Relaxed structures from a DFT study of interstitial O next to interstitial O in Ga2O3 (C2/m)

They can include metastable forms, forms that only their symmetry keeps from distorting, and reference structures, such as a clean host or a free molecule. Many lattices were held, and may come from another functional. Learned potentials proposed many of the starting structures, and made any amorphous part.

A supercell with the defect (32 Ga and 50 O atoms, charge -2), relaxed in r2SCAN:
82
Lattice="-7.5171 -1.5199 5.6388 -6.1283 7.5996 -0.0022 -4.7395 -7.5996 -5.6432" pbc="T T T"
O -8.786 -3.055 -5.262
Ga -6.936 -6.085 -4.576
Ga -6.832 -3.087 -4.641
O -5.02 -6.068 -4.399
O -11.203 -1.563 -4.352
Ga -10.116 -2.994 -3.954
Ga -10.219 -0.016 -4.04
O -6.41 -1.641 -3.476
O -8.622 -0.848 -3.517
O -7.237 -7.589 -3.406
O -7.259 -4.545 -3.433
O -9.659 -6.023 -2.222
O -9.676 -3.058 -2.172
O -3.631 -1.53 -2.24
O -10.585 0.12 -2.171
O -9.737 3.024 -2.215
O -8.372 -0.67 -2.13
Ga -13.017 -3.08 -1.7
Ga -12.692 0.007 -1.672
Ga -6.88 1.474 -1.693
Ga -6.934 -4.488 -1.632
Ga -6.777 -1.504 -1.608
O -11.974 -4.583 -1.505
O -5.849 2.999 -1.358
O -11.99 -1.662 -1.306
O -5.792 0.043 -1.295
O -5.847 -3.052 -1.246
Ga -9.947 -7.598 -1.146
Ga -3.932 -3.035 -1.069
Ga -10.029 -1.494 -1.055
Ga -3.899 0.003 -1.067
O -12.107 1.677 -1.114
Ga -10.114 -4.533 -0.977
Ga -10.164 1.567 -1.006
O -14.326 -3.056 -0.372
O -14.209 -0.007 -0.41
O -8.21 1.535 -0.386
O -8.189 4.55 -0.389
O -8.227 -4.518 -0.309
O -2.038 -0.012 -0.342
O -8.084 -1.593 -0.096
O -16.43 -1.447 0.087
O -10.158 -6.122 0.303
O -4.09 -1.508 0.34
O -10.304 -3.033 0.401
O -10.188 0.016 0.364
O -4.067 1.529 0.385
O -10.222 3.063 0.371
Ga -14.484 -1.546 1.047
Ga -14.4 1.494 0.968
Ga -8.318 3.028 1.01
O -12.405 -4.717 1.105
Ga -8.438 -3.041 1.14
Ga -8.337 -0.044 1.09
Ga -8.357 6.077 1.063
O -12.523 -1.378 1.297
O -6.426 0.039 1.395
O -6.408 3.08 1.354
O -6.465 -3.05 1.465
O -12.54 1.544 1.496
Ga -11.451 -6.152 1.626
Ga -5.468 -1.517 1.6
Ga -11.822 -3.047 1.663
Ga -11.496 0.04 1.692
Ga -5.424 1.558 1.665
Ga -11.55 3.07 1.682
O -8.727 -4.616 2.216
O -14.837 0.018 2.163
O -8.715 1.519 2.179
O -8.731 4.536 2.168
O -8.776 -1.513 2.318
O -10.997 6.073 3.316
O -11.043 0.024 3.467
O -11.058 3.041 3.455
Ga -8.177 -1.522 4.037
Ga -8.224 1.49 3.952
Ga -14.349 3.001 3.97
O -7.18 0.01 4.171
O -13.347 4.52 4.239
Ga -11.436 4.603 4.544
Ga -11.456 1.532 4.624
O -9.551 1.497 5.264

A supercell with the defect (32 Ga and 50 O atoms, charge -2), relaxed in HSE06:
82
Lattice="-7.5171 -1.5199 5.6388 -6.1283 7.5996 -0.0022 -4.7395 -7.5996 -5.6432" pbc="T T T"
O -8.785 -3.06 -5.251
Ga -6.932 -6.085 -4.573
Ga -6.833 -3.087 -4.642
O -5.014 -6.075 -4.39
O -11.199 -1.562 -4.352
Ga -10.123 -2.998 -3.959
Ga -10.221 -0.022 -4.029
O -6.423 -1.64 -3.488
O -8.622 -0.826 -3.504
O -7.216 -7.59 -3.408
O -7.241 -4.547 -3.43
O -9.689 -6.031 -2.22
O -9.706 -3.054 -2.177
O -3.652 -1.53 -2.238
O -10.572 0.119 -2.159
O -9.756 3.026 -2.218
O -8.371 -0.689 -2.142
Ga -13.008 -3.077 -1.699
Ga -12.698 0.008 -1.67
Ga -6.873 1.477 -1.688
Ga -6.923 -4.489 -1.631
Ga -6.774 -1.498 -1.619
O -11.982 -4.583 -1.488
O -5.853 3.004 -1.358
O -5.854 -3.046 -1.256
O -11.998 -1.653 -1.308
O -5.796 0.042 -1.296
Ga -9.955 -7.602 -1.139
Ga -3.936 -3.035 -1.072
Ga -10.033 -1.493 -1.055
Ga -3.902 0.004 -1.069
O -12.106 1.672 -1.13
Ga -10.115 -4.533 -0.98
Ga -10.163 1.567 -1.006
O -14.327 -3.057 -0.386
O -14.214 -0.002 -0.411
O -2.042 -0.012 -0.35
O -8.211 1.541 -0.395
O -8.19 4.549 -0.4
O -8.227 -4.521 -0.325
O -8.089 -1.59 -0.099
O -16.425 -1.45 0.09
O -10.157 -6.118 0.319
O -4.086 -1.508 0.348
O -10.3 -3.038 0.402
O -10.186 0.017 0.378
O -4.067 1.53 0.396
O -10.222 3.062 0.378
Ga -14.48 -1.546 1.047
Ga -14.398 1.494 0.971
Ga -8.315 3.026 1.009
O -12.408 -4.713 1.121
Ga -8.43 -3.037 1.132
Ga -8.335 -0.05 1.094
Ga -8.354 6.075 1.064
O -12.515 -1.387 1.297
O -6.421 0.037 1.39
O -6.404 3.075 1.353
O -6.451 -3.048 1.454
O -12.531 1.544 1.479
Ga -11.462 -6.151 1.624
Ga -5.467 -1.516 1.598
Ga -11.816 -3.049 1.661
Ga -11.506 0.037 1.69
Ga -5.43 1.555 1.666
Ga -11.555 3.069 1.681
O -8.696 -4.607 2.214
O -14.805 0.016 2.168
O -8.69 1.517 2.18
O -8.706 4.535 2.169
O -8.755 -1.517 2.321
O -11.019 6.077 3.314
O -11.068 0.025 3.465
O -11.084 3.043 3.455
Ga -8.177 -1.523 4.039
Ga -8.219 1.491 3.954
Ga -14.344 3.005 3.969
O -7.194 0.008 4.183
O -13.353 4.523 4.244
Ga -11.438 4.61 4.541
Ga -11.459 1.534 4.626
O -9.551 1.498 5.257

A supercell with the defect (32 Ga and 50 O atoms, charge -2), relaxed in PBEsol:
82
Lattice="-7.5171 -1.5199 5.6388 -6.1283 7.5996 -0.0022 -4.7395 -7.5996 -5.6432" pbc="T T T"
O -8.786 -3.054 -5.262
Ga -6.936 -6.085 -4.572
Ga -6.833 -3.086 -4.641
O -5.018 -6.067 -4.398
O -11.203 -1.563 -4.352
Ga -10.114 -2.992 -3.952
Ga -10.222 -0.018 -4.04
O -6.408 -1.638 -3.481
O -8.622 -0.845 -3.515
O -7.244 -7.589 -3.405
O -7.266 -4.544 -3.432
O -9.654 -6.025 -2.22
O -9.672 -3.059 -2.171
O -3.624 -1.53 -2.241
O -10.587 0.118 -2.166
O -9.73 3.024 -2.216
O -8.373 -0.673 -2.132
Ga -13.017 -3.082 -1.703
Ga -12.692 0.006 -1.674
Ga -6.882 1.472 -1.696
Ga -6.933 -4.489 -1.633
Ga -6.774 -1.502 -1.607
O -11.975 -4.586 -1.513
O -5.852 2.998 -1.358
O -11.995 -1.663 -1.305
O -5.792 0.043 -1.295
O -5.85 -3.052 -1.248
Ga -9.947 -7.6 -1.149
Ga -3.932 -3.034 -1.074
Ga -10.033 -1.498 -1.051
Ga -3.898 0.004 -1.071
O -12.112 1.675 -1.106
Ga -10.117 -4.534 -0.978
Ga -10.163 1.567 -1.007
O -14.326 -3.057 -0.375
O -14.209 -0.008 -0.407
O -8.21 1.534 -0.385
O -8.188 4.55 -0.389
O -8.228 -4.517 -0.31
O -2.037 -0.012 -0.34
O -8.084 -1.59 -0.092
O -16.43 -1.45 0.083
O -10.157 -6.123 0.304
O -4.091 -1.508 0.337
O -10.304 -3.032 0.398
O -10.188 0.018 0.367
O -4.068 1.529 0.385
O -10.223 3.064 0.369
Ga -14.48 -1.541 1.042
Ga -14.396 1.495 0.969
Ga -8.314 3.028 1.011
O -12.402 -4.714 1.097
Ga -8.438 -3.039 1.143
Ga -8.337 -0.043 1.095
Ga -8.358 6.076 1.067
O -12.518 -1.377 1.296
O -6.424 0.041 1.396
O -6.404 3.082 1.354
O -6.462 -3.047 1.464
O -12.538 1.546 1.504
Ga -11.453 -6.15 1.626
Ga -5.467 -1.515 1.6
Ga -11.822 -3.046 1.665
Ga -11.496 0.043 1.695
Ga -5.425 1.56 1.668
Ga -11.548 3.073 1.683
O -8.73 -4.614 2.214
O -14.841 0.02 2.162
O -8.722 1.52 2.179
O -8.739 4.534 2.167
O -8.785 -1.513 2.321
O -10.989 6.073 3.314
O -11.035 0.026 3.468
O -11.052 3.04 3.455
Ga -8.178 -1.524 4.037
Ga -8.225 1.487 3.952
Ga -14.349 3 3.967
O -7.184 0.008 4.172
O -13.35 4.519 4.239
Ga -11.437 4.603 4.539
Ga -11.46 1.532 4.623
O -9.551 1.496 5.265

A supercell with the defect (32 Ga and 50 O atoms, charge -2), relaxed in RPBE:
82
Lattice="-7.5171 -1.5199 5.6388 -6.1283 7.5996 -0.0022 -4.7395 -7.5996 -5.6432" pbc="T T T"
O -8.792 -3.048 -5.269
Ga -6.943 -6.086 -4.566
Ga -6.836 -3.086 -4.631
O -5.023 -6.059 -4.413
O -11.212 -1.567 -4.352
Ga -10.219 -0.014 -4.059
Ga -10.107 -2.988 -3.941
O -6.393 -1.645 -3.458
O -8.626 -0.886 -3.516
O -7.284 -7.587 -3.393
O -7.298 -4.541 -3.426
O -3.584 -1.533 -2.253
O -9.596 -6.015 -2.232
O -9.619 -3.063 -2.168
O -10.603 0.125 -2.189
O -9.699 3.021 -2.221
O -8.37 -0.632 -2.13
Ga -13.029 -3.089 -1.708
Ga -12.688 0.003 -1.675
Ga -6.89 1.468 -1.706
O -11.964 -4.59 -1.55
Ga -6.944 -4.49 -1.631
Ga -6.777 -1.505 -1.588
O -5.848 2.993 -1.361
O -11.99 -1.676 -1.31
O -5.784 0.048 -1.296
Ga -9.929 -7.596 -1.169
O -5.845 -3.06 -1.232
Ga -3.924 -3.034 -1.08
Ga -10.029 -1.501 -1.051
Ga -3.886 0.004 -1.081
O -12.118 1.677 -1.082
Ga -10.115 -4.534 -0.978
Ga -10.16 1.566 -1.017
O -14.318 -3.053 -0.359
O -14.198 -0.014 -0.403
O -8.204 1.528 -0.378
O -8.184 4.551 -0.38
O -8.221 -4.512 -0.289
O -2.027 -0.015 -0.332
O -8.075 -1.597 -0.086
O -16.438 -1.443 0.077
O -10.164 -6.127 0.282
O -4.102 -1.505 0.33
O -10.315 -3.026 0.394
O -10.196 0.014 0.35
O -4.073 1.529 0.375
O -10.228 3.064 0.362
Ga -14.485 -1.538 1.043
Ga -14.398 1.495 0.969
Ga -8.319 3.027 1.017
O -12.395 -4.717 1.073
Ga -8.343 -0.04 1.099
Ga -8.371 6.076 1.077
Ga -8.456 -3.044 1.162
O -12.523 -1.363 1.302
O -6.43 0.046 1.405
O -6.408 3.086 1.357
O -6.477 -3.049 1.495
O -12.549 1.55 1.541
Ga -11.44 -6.149 1.624
Ga -5.469 -1.516 1.604
Ga -11.826 -3.043 1.666
Ga -11.484 0.05 1.699
Ga -5.418 1.565 1.668
Ga -11.539 3.076 1.686
O -8.789 -4.624 2.226
O -14.894 0.024 2.159
O -8.771 1.52 2.183
O -8.785 4.532 2.17
O -8.829 -1.51 2.327
O -10.944 6.069 3.307
O -10.989 0.028 3.464
O -11.002 3.04 3.452
Ga -8.234 1.484 3.949
Ga -8.176 -1.524 4.033
Ga -14.356 2.995 3.966
O -7.169 0.009 4.142
O -13.344 4.514 4.229
Ga -11.431 4.6 4.536
Ga -11.455 1.532 4.618
O -9.546 1.495 5.273
